Relaxed structures: C2/m Gd3BiO3(100) on F-43m GaAs(110)

1 cell of Gd3BiO3(100) on 2 of GaAs(110), with [010] along [1-10]; the film is strained by +1.5% and −4.2% in the plane and +0.1% along its normal. The learned potential PET-MAD placed the film on the substrate, for up to three pairs of terminations. DFT then relaxed up to 6 Å on each side of the interface, with the rest of the substrate held and the rest of the film rigid, and the same atoms of each slab alone.

The strained slab of C2/m Gd3BiO3(100) alone (8 Bi, 24 Gd and 24 O atoms), relaxed in r2SCAN+rVV10:
56
Lattice="3.9949 0 0 0 11.2994 0 0 0 34.56" pbc="T T F"
O 3.193 1.177 6.461
Bi 1.195 6.022 6.932
Gd 3.193 3.373 7.18
Gd 3.193 8.437 7.241
Gd 1.196 0.543 7.262
O 1.196 9.551 7.527
O 1.196 2.652 7.892
O 3.193 3.869 9.332
O 3.193 8.27 9.471
Gd 3.194 6 9.742
Gd 1.196 9.335 9.937
Bi 3.193 0.458 10.057
Gd 1.196 3.12 10.109
O 1.196 5.615 10.752
O 1.198 9.251 12.218
Gd 1.196 0.319 12.87
Bi 3.193 3.088 12.882
Gd 1.197 5.567 12.985
Gd 3.194 8.834 13.244
O 3.193 6.579 13.343
O 3.195 10.927 13.687
O 1.197 0.888 15.077
O 1.198 5.235 15.412
Gd 1.197 2.98 15.514
Gd 3.194 6.247 15.773
Gd 3.193 0.198 15.893
Bi 1.199 8.731 15.876
O 3.195 2.569 16.542
O 3.195 6.225 18.017
Bi 1.196 0.062 18.681
Gd 3.194 8.593 18.669
Gd 3.194 2.542 18.784
Gd 1.196 5.809 19.043
O 1.195 3.554 19.142
O 1.198 7.902 19.487
O 3.195 9.162 20.877
O 3.195 2.21 21.212
Gd 3.194 11.255 21.314
Gd 1.196 3.222 21.573
Bi 3.196 5.706 21.675
Gd 1.196 8.472 21.693
O 1.197 10.843 22.342
O 1.197 3.183 23.81
Gd 1.196 5.663 24.399
Bi 3.194 8.354 24.453
Gd 1.196 10.752 24.56
Gd 3.192 2.805 24.816
O 3.193 0.534 25.039
O 3.195 4.924 25.173
O 1.196 6.153 26.614
O 1.197 10.523 26.957
Gd 3.194 0.283 27.248
Gd 1.198 8.258 27.182
Gd 3.193 5.509 27.286
Bi 1.198 2.758 27.704
O 3.196 7.668 27.966
